Relaxed structures: monolayer ZrSe2 on Rh(110)

The learned potential PET-MAD placed the sheet on the contact. DFT then relaxed the sheet and the contact's outer planes.

The sheet on a slab of the contact (Rh30Se8Zr4), relaxed in r2SCAN+rVV10:
42
Lattice="3.7923 0 0 0 13.1369 0 0 0 25.9977" pbc="T T F"
Rh 1.896 1.314 7.022
Rh 1.896 3.941 7.022
Rh 1.896 6.569 7.022
Rh 1.896 9.196 7.022
Rh 1.896 11.823 7.022
Rh 0 0 8.226
Rh 0 2.627 8.226
Rh 0 5.255 8.226
Rh 0 7.882 8.226
Rh 0 10.51 8.226
Rh 1.896 1.314 9.583
Rh 1.896 3.941 9.583
Rh 1.896 6.569 9.583
Rh 1.896 9.196 9.583
Rh 1.896 11.823 9.583
Rh 0 0 10.954
Rh 0 2.627 10.954
Rh 0 5.255 10.954
Rh 0 7.882 10.954
Rh 0 10.51 10.954
Rh 1.897 6.582 12.246
Rh 1.899 1.32 12.274
Rh 1.898 3.94 12.257
Rh 1.894 9.191 12.288
Rh 1.896 11.819 12.265
Rh 3.792 0.043 13.51
Rh 0.002 5.248 13.466
Rh 0.016 2.671 13.613
Rh 3.79 7.864 13.63
Rh 3.786 10.502 13.705
Se 1.884 10.603 15.287
Se 3.75 6.335 15.588
Se 1.85 3.352 15.735
Se 3.763 0.283 15.893
Zr 3.777 8.885 16.333
Zr 3.753 2.425 17.436
Zr 1.854 5.569 17.363
Zr 1.869 12.317 17.492
Se 1.875 8.059 18.111
Se 3.767 10.851 18.529
Se 1.857 1.306 19.024
Se 3.752 4.637 18.982

The sheet on a slab of the contact (Rh35Se8Zr4), relaxed in r2SCAN+rVV10:
47
Lattice="3.7923 0 0 0 13.1369 0 0 0 27.3021" pbc="T T F"
Rh 0 0 7.023
Rh 0 2.627 7.023
Rh 0 5.255 7.023
Rh 0 7.882 7.023
Rh 0 10.51 7.023
Rh 1.896 1.314 8.246
Rh 1.896 3.941 8.246
Rh 1.896 6.569 8.246
Rh 1.896 9.196 8.246
Rh 1.896 11.823 8.246
Rh 0 0 9.597
Rh 0 2.627 9.597
Rh 0 5.255 9.597
Rh 0 7.882 9.597
Rh 0 10.51 9.597
Rh 1.896 1.314 10.957
Rh 1.896 3.941 10.957
Rh 1.896 6.569 10.957
Rh 1.896 9.196 10.957
Rh 1.896 11.823 10.957
Rh 0 0 12.281
Rh 0 2.627 12.281
Rh 0 5.255 12.281
Rh 0 7.882 12.281
Rh 0 10.51 12.281
Rh 1.896 1.301 13.617
Rh 1.896 3.955 13.608
Rh 1.896 6.568 13.639
Rh 1.896 9.184 13.629
Rh 1.896 11.845 13.65
Rh 0 2.616 14.821
Rh 0 10.535 14.867
Rh 0 5.242 14.997
Rh 0 0.041 15.127
Rh 3.792 7.863 15.1
Se 1.895 7.926 16.664
Se 1.893 0.692 16.945
Se 3.788 3.695 16.926
Se 3.79 10.696 17.233
Zr 3.791 6.221 17.706
Zr 1.892 2.895 18.666
Zr 3.789 12.874 18.669
Zr 1.894 9.646 18.86
Se 1.894 5.367 19.48
Se 3.79 8.183 19.906
Se 3.788 1.936 20.258
Se 1.893 11.829 20.305
